Relaxed structures from a DFT study of an O vacancy near the interface of amorphous HfO2 on amorphous In3GaZn2O8

They can include metastable forms and reference structures, such as a clean host or a free molecule. Learned potentials proposed many of the starting structures, and made any amorphous part.

A periodic cell (Ga20Hf80In60O319Zn40, charge +1, net moment 1 μB), relaxed in HSE06:
519
Lattice="11 11 0 -11 11 0 0 0 26.6804" pbc="T T T"
O 4.343 5.787 0.327
In 1.715 9.248 0.272
O 4.335 16.775 0.328
In 1.72 20.243 0.26
O -5.954 11.026 0.53
O 5.036 11.041 0.542
O -7.525 8.284 0.722
O 3.476 8.294 0.726
Ga 0.835 15.075 0.749
Ga 0.836 4.077 0.757
O -0.486 5.398 0.926
In -1.356 12.825 0.95
O -0.485 16.397 0.917
In -1.352 1.824 0.955
O 0.403 7.793 1.13
Zn -5.937 12.882 1.103
Zn 5.056 12.908 1.09
O 0.408 18.787 1.117
O -3.973 5.311 1.433
Zn -4.095 7.399 1.424
Zn 6.905 7.413 1.423
O -3.979 16.32 1.425
O -3.567 9.671 1.472
O 7.442 9.658 1.459
O -2.142 7.359 1.585
O -2.139 18.353 1.576
In -1.38 9.402 1.799
In -1.385 20.4 1.787
O 0.608 2.59 1.922
O 0.708 10.216 1.918
In -9.09 11.941 1.927
In 1.896 11.95 1.938
O 0.588 13.594 1.905
O 0.701 21.216 1.899
O 1.942 5.068 1.971
In -6.146 9.52 1.959
In 4.84 9.526 1.961
O 1.935 16.053 1.987
In 3.663 6.532 2.104
In 3.656 17.524 2.106
Zn 7.212 11.429 2.228
Zn -3.782 11.42 2.283
In -2.114 16.277 2.336
In -2.104 5.271 2.35
Ga 0.732 6.462 2.408
O -7.438 13.155 2.438
O 3.548 13.176 2.409
Zn -5.078 15.132 2.418
Ga 0.728 17.458 2.393
O -1.761 11.417 2.481
O 9.232 11.414 2.484
O -4.558 13.289 2.508
O 6.425 13.292 2.519
Zn 5.936 15.145 2.462
O -1.827 3.21 2.767
O -5.626 7.628 2.761
O 5.378 7.636 2.767
O -1.838 14.224 2.778
O -7.885 10.411 2.926
O 3.112 10.423 2.952
Zn 3.02 3.823 3.268
O 2.123 7.357 3.272
Zn 3.015 14.817 3.301
O 2.109 18.356 3.27
O 4.606 5.041 3.445
O -5.229 10.715 3.549
O 5.788 10.716 3.524
O 4.593 16.043 3.458
O -0.512 5.979 3.664
In 1.543 9.247 3.72
O -0.499 16.943 3.656
In 1.529 20.253 3.689
Zn 4.251 11.883 3.793
O -0.732 9.119 3.904
Zn -6.793 11.848 3.852
O -0.75 20.093 3.881
In 0.004 3.339 4.003
Zn -3.246 13.441 3.965
Zn 7.767 13.426 3.959
In -0.019 14.424 3.989
O -3.12 5.631 4.235
O -3.102 16.638 4.242
O 0.656 1.273 4.319
O 0.639 12.347 4.302
In -1.05 11.146 4.519
In 9.935 11.114 4.521
In -5.25 6.591 4.663
In 5.77 6.572 4.656
In -1.777 7.401 4.655
In -1.771 18.385 4.662
O 1.85 3.986 4.763
O 1.845 14.959 4.811
O -3.735 8.1 4.875
O 7.271 8.094 4.89
O -2.986 11.686 4.945
O 8.004 11.675 4.951
In -4.375 9.945 5.317
In 6.635 9.944 5.301
O 3.483 12.417 5.431
O -7.537 12.327 5.514
O -1.234 3.623 5.627
O 3.849 6.884 5.727
O -9.169 9.318 5.742
O -3.934 14.096 5.685
O 7.038 14.091 5.67
O -1.197 14.718 5.659
O 3.815 17.921 5.681
Ga -2.936 4.649 5.832
O 1.848 9.185 5.784
Ga -2.914 15.66 5.853
In 2.618 5.223 6.234
In 1.524 12.311 6.214
In 2.6 16.277 6.235
O -6.27 9.719 6.322
O 4.719 9.763 6.264
In -9.483 12.09 6.259
O -4.706 5.514 6.355
O -4.689 16.5 6.352
O -1.139 7.938 6.546
Ga -7.664 8.486 6.517
Ga 3.4 8.468 6.518
O 10.621 11.016 6.54
O -0.305 11.066 6.527
O -1.108 18.916 6.545
Ga 4.256 11.477 6.807
Zn 0.282 9.184 6.946
Ga -6.748 11.413 6.918
In -3.376 12.427 6.946
In 7.61 12.429 6.935
Zn -5.502 14.587 6.873
Zn 5.496 14.607 6.883
Zn 0.306 20.161 6.979
O -3.564 10.365 7.198
O 7.391 10.369 7.215
O -2.2 5.296 7.416
O 0.963 5.46 7.413
O -5.433 12.575 7.412
O 5.557 12.586 7.421
O 3.85 4.265 7.542
O 3.824 15.269 7.519
O -2.226 16.326 7.476
O 1.013 16.532 7.488
In -0.483 3.913 7.64
In -0.446 15.009 7.674
O 2.73 11.41 7.799
O 0.826 2.224 7.924
Ga -1.92 7.038 7.9
O -8.271 11.283 7.916
O 0.843 13.314 7.937
Ga -1.856 18.062 7.943
O -1.965 2.283 8.107
O -1.923 13.305 8.068
Zn -4.669 6.056 8.174
Zn -4.564 16.997 8.176
O 2.811 19.114 8.248
O 3.051 8.2 8.349
In -0.687 11.575 8.56
In 10.299 11.559 8.584
O -3.503 7.555 8.726
O 7.523 7.572 8.746
O -4.644 15.065 8.833
O 6.337 15.072 8.825
O 0.532 9.742 8.854
O 0.475 20.752 8.869
Zn 1.201 6.426 9.038
Zn 1.483 17.726 8.988
In -3.957 9.665 9.084
In 7.015 9.751 9.127
O -0.69 6.999 9.266
O -0.593 18.011 9.286
In 2.635 10.03 9.365
Zn -5.56 12.286 9.423
Zn 5.39 12.319 9.428
Zn -8.88 12.923 9.368
Zn 2.085 13.087 9.411
In -8.37 9.786 9.531
In 4.361 4.395 9.615
O -5.99 10.367 9.57
O 4.913 10.386 9.629
In 4.315 15.479 9.565
O -1.92 10.018 9.703
O -3.689 12.203 9.726
In -2.991 3.336 9.773
O -0.973 4.231 9.783
O -5.735 6.42 9.848
O 9.036 10.027 9.766
O 7.253 12.145 9.767
In -2.959 14.317 9.753
O -0.964 15.222 9.802
O 5.309 6.375 9.912
O -7.003 13.399 9.904
O 3.98 13.476 9.914
O 2.639 5.555 10.118
Ga -0.472 8.765 10.236
In 3.563 7.414 10.287
O 2.657 16.652 10.264
Ga -0.484 19.796 10.27
O -0.57 1.204 10.528
O -0.563 12.195 10.513
O 1.296 7.802 10.647
O -8.699 11.438 10.746
O 2.319 11.498 10.738
O 1.316 19.022 10.731
Ga -1.241 5.887 10.804
Ga -1.18 16.889 10.773
In -3.91 18.083 10.903
In -3.998 7.064 11.003
O 6.542 9.015 11.146
O 1.678 2.972 11.191
O -3.015 5.257 11.181
O -4.332 9.09 11.152
In -2.453 11.546 11.249
O 1.637 13.983 11.204
O -2.99 16.277 11.16
In 3.766 18.178 11.157
O -1.841 7.654 11.329
In 8.554 11.573 11.294
O -1.819 18.66 11.317
O -7.425 9.146 11.539
Ga -5.83 10.12 11.54
In -0.366 3.035 11.603
O 3.498 8.997 11.582
Ga 5.06 10.062 11.597
In -0.398 14.018 11.617
O -2.487 2.695 11.767
O -2.493 13.693 11.769
Zn -10.244 11.371 11.866
Zn 0.768 11.364 11.854
In -7.44 12.907 11.933
O 4.095 4.132 12.043
O -0.093 9.62 12.012
In 3.571 12.933 11.955
In 2.072 4.822 12.068
O -0.11 5.215 12.142
O 4.041 15.068 12.137
In 2.031 15.791 12.133
O -0.214 20.681 12.098
O 5.377 11.831 12.248
O -5.565 11.877 12.219
O -0.13 16.232 12.176
O -5.59 6.755 12.555
In 1.449 8.27 12.716
In 1.302 19.321 12.806
Zn -2.918 4.213 12.931
Zn -2.964 15.217 12.895
O 8.017 10.62 13.019
O -2.857 10.682 13.041
In -1.798 8.774 13.093
In -1.9 19.762 13.091
O -0.191 1.502 13.164
Ga 4.969 5.202 13.242
O -0.173 12.492 13.151
O 2.591 17.599 13.175
Ga 4.996 16.099 13.282
O 2.362 6.462 13.383
O -8.377 11.993 13.561
O 2.607 11.99 13.561
O -5.776 9.85 13.663
O 5.176 9.795 13.653
O -0.247 7.515 13.85
O 6.412 15.093 13.8
O -4.63 15.162 13.762
O 1.248 3.894 13.92
O -0.337 18.493 13.875
O -3.34 18.559 13.938
Zn -5.093 8.049 13.996
O 1.21 14.919 13.954
O -3.235 7.747 14.089
Zn 5.865 8.034 14.054
Hf -4.625 11.41 14.215
Hf 6.341 11.392 14.215
Zn -7.608 10.357 14.336
O -1.724 4.613 14.395
Hf 0.078 5.611 14.362
Zn 3.353 10.36 14.364
O -1.811 15.581 14.412
Hf -0.04 16.573 14.381
Hf 1.201 2.033 14.68
O -8.761 8.765 14.653
O 2.251 8.755 14.662
Zn -1.22 11.711 14.688
Zn 9.803 11.733 14.745
Hf 1.182 13.014 14.7
O 4.316 5.303 14.992
O 4.333 16.307 15.012
O -5.778 12.927 15.069
O 5.229 12.924 15.091
Hf 3.097 6.973 15.379
O -10.505 10.935 15.388
O 0.491 10.95 15.388
O -2.927 11.446 15.397
O 8.061 11.469 15.373
Hf 3.141 17.998 15.353
Zn -2.746 17.685 15.539
Zn -2.666 6.74 15.569
O -0.539 2.434 15.684
O -6.102 7.988 15.668
O 4.883 7.952 15.696
O -0.564 13.428 15.659
Hf -5.183 14.898 15.742
Hf 5.852 14.904 15.776
O 1.478 16.92 15.812
O 1.519 5.83 15.918
O 5.834 10.736 16.149
O -0.952 5.976 16.238
O -5.142 10.774 16.178
O -8.528 13.385 16.226
O 2.467 13.39 16.226
O -1.008 16.95 16.245
O -7.875 10.726 16.285
O 3.106 10.735 16.305
Hf -1.709 3.9 16.414
O -4.019 5.463 16.368
O -3.519 13.81 16.365
O 7.518 13.826 16.379
Hf -1.747 14.856 16.438
O -4.065 16.449 16.384
Hf -9.619 9.74 16.679
Hf 1.363 9.737 16.684
Hf -6.656 12.227 16.837
Hf 4.343 12.225 16.842
O 7.648 7.959 17.005
O -3.354 7.947 17.066
Hf -5.186 8.942 17.203
Hf 5.808 8.938 17.219
O 2.466 7.84 17.282
Hf -3.217 11.929 17.32
Hf 7.798 11.944 17.315
O -6.316 14.399 17.324
O 4.684 14.388 17.331
O 2.491 18.829 17.259
O -0.209 8.304 17.393
O -0.198 19.294 17.372
O 0.124 4.116 17.616
O 0.137 15.12 17.591
Hf 0.644 17.421 17.64
Hf 0.641 6.431 17.681
O -1.532 10.7 17.676
O 9.469 10.696 17.655
Hf 2.003 3.327 17.906
Hf 2.013 14.323 17.912
O -2.353 4.671 18.203
O -1.755 13.098 18.237
O -2.37 15.661 18.212
O -1.764 2.076 18.269
Hf -3.905 6.031 18.341
O -5.059 12.28 18.319
O 5.952 12.272 18.306
Hf -3.927 17.019 18.347
Hf -1.958 19.816 18.321
O -5.686 7.398 18.427
O 5.314 7.395 18.441
Hf -1.964 8.824 18.353
O -6.502 9.901 18.527
O 4.494 9.9 18.534
O -3.782 10.037 18.521
O 7.217 10.022 18.512
O -9.71 10.683 18.471
O 1.285 10.681 18.477
O 2.181 5.174 18.74
O -7.636 12.908 18.672
O 3.367 12.899 18.675
O 2.18 16.19 18.703
O 0.896 2.14 19.126
O 0.899 13.144 19.123
Hf -0.517 0.571 19.232
Hf -0.514 11.579 19.232
O -5.02 15.814 19.337
O 5.988 15.813 19.309
Hf -0.957 3.683 19.441
Hf -7.371 8.154 19.396
Hf 3.619 8.153 19.409
Hf -5.761 14.001 19.444
Hf 5.249 14.003 19.442
Hf -0.95 14.692 19.433
O -0.314 5.884 19.522
O -2.648 7.199 19.502
O -0.313 16.89 19.498
O -2.656 18.201 19.476
O 1.515 18.733 19.747
O 1.505 7.725 19.761
O -0.983 9.505 20.005
Hf -5.106 10.704 20.034
Hf 5.898 10.701 20.033
O -0.977 20.495 19.98
Hf -8.502 11.689 20.082
Hf 2.5 11.684 20.085
O -4.176 13.444 20.509
O 6.825 13.443 20.514
Hf 1.533 16.795 20.632
O -1.167 1.948 20.714
O -2.296 4.511 20.73
Hf 1.53 5.783 20.653
O 3.629 6.571 20.67
O -8.28 9.727 20.741
O 2.716 9.722 20.746
O -6.486 12.044 20.721
O 4.517 12.037 20.722
O -1.166 12.958 20.7
O -2.285 15.516 20.73
O 3.632 17.563 20.652
O -5.93 9.034 20.907
O 5.07 9.039 20.913
O 0.479 4 21.044
O -10.359 11.195 20.999
O 0.641 11.2 21.002
O 0.491 15.006 21.026
Hf -1.698 6.349 21.147
O 4.31 14.693 21.147
Hf -1.699 17.36 21.129
Hf 0.706 9.086 21.198
O -6.694 14.695 21.157
Hf 0.712 20.086 21.184
O -3.682 10.639 21.389
O 7.327 10.643 21.38
O -8.695 12.933 21.715
O 2.306 12.935 21.712
O 0.108 6.988 21.893
O 0.109 17.993 21.872
Hf -3.514 14.494 21.993
Hf 7.486 14.49 22.002
Hf 0.324 2.153 22.079
O -2.953 7.614 22.107
Hf 0.324 13.159 22.073
O -2.956 18.62 22.092
Hf 4.396 5.495 22.238
Hf 4.396 16.497 22.227
O -4.587 5.213 22.395
O -4.586 16.216 22.392
O 2.261 5.639 22.548
O 2.26 16.645 22.53
Hf -7.095 9.147 22.598
Hf 3.902 9.149 22.604
Hf -2.787 9.529 22.67
Hf 8.215 9.531 22.665
Hf -6.844 13.154 22.654
Hf 4.156 13.153 22.652
O 1.964 8.571 22.828
O -0.771 9.409 22.802
O 1.966 19.57 22.818
O -0.773 20.414 22.793
O -2.14 5.363 23.084
O -6.787 11.041 23.121
O 4.211 11.044 23.125
O -2.134 16.375 23.074
O -2.114 2.622 23.289
O -6.203 7.378 23.272
O 4.795 7.382 23.278
O -4.803 13.364 23.259
O 6.194 13.363 23.265
O -2.106 13.626 23.273
O 4.042 4.052 23.643
O 4.035 15.054 23.63
O 0.606 0.683 23.722
O 0.599 11.687 23.721
O 0.423 3.251 23.821
Hf -3.73 6.59 23.806
Hf 1.351 6.875 23.829
O 0.428 14.257 23.811
Hf -3.726 17.589 23.798
Hf 1.356 17.874 23.818
O 7.292 8.647 24.264
O -3.713 8.65 24.271
O -2.377 10.917 24.253
O 8.618 10.917 24.259
Hf -1.28 15.22 24.544
Hf -1.28 4.218 24.556
O -7.788 12.828 24.563
O 3.21 12.832 24.562
Hf -0.48 10.256 24.691
Hf -3.458 12.707 24.671
Hf 7.533 12.711 24.685
Hf -0.479 21.256 24.685
O -7.249 9.209 24.85
O -0.062 5.917 24.915
O 3.75 9.214 24.852
O -4.857 11.201 24.945
O -0.059 16.919 24.904
O -5.239 5.813 25.006
O 5.764 5.815 25
O 6.141 11.196 24.953
O 2.816 17.315 25.041
O 2.813 6.316 25.052
O 0.594 8.513 25.249
O 0.598 19.514 25.238
Hf 1.175 1.909 25.259
Hf -6.865 11.123 25.264
Hf 4.131 11.128 25.271
Hf 1.172 12.911 25.256
O -2.954 3.51 25.5
O -2.579 6.256 25.49
O -2.961 14.514 25.479
O -2.576 17.251 25.483
Hf 3.851 4.349 25.609
Hf -6.505 7.4 25.592
Hf 4.496 7.403 25.587
Hf 3.851 15.345 25.596
Hf -3.695 9.899 26.078
Hf 7.31 9.889 26.065
O -0.148 0.579 26.192
O -0.398 3.13 26.216
O -1.693 9.157 26.223
O -0.146 11.578 26.195
O -0.405 14.131 26.201
O -1.688 20.151 26.213
O 2.168 3.516 26.284
Zn -4.238 4.694 26.309
O 2.165 14.523 26.275
Zn -4.234 15.698 26.3
Hf -0.967 7.117 26.367
O -5.733 14.206 26.419
O 5.278 14.192 26.377
Hf -0.963 18.115 26.356
O -8.617 11.297 26.508
O 2.379 11.299 26.511
O -4.953 8.313 26.562
O 6.045 8.316 26.553
O -3.043 11.971 26.632
O 7.95 11.967 26.649
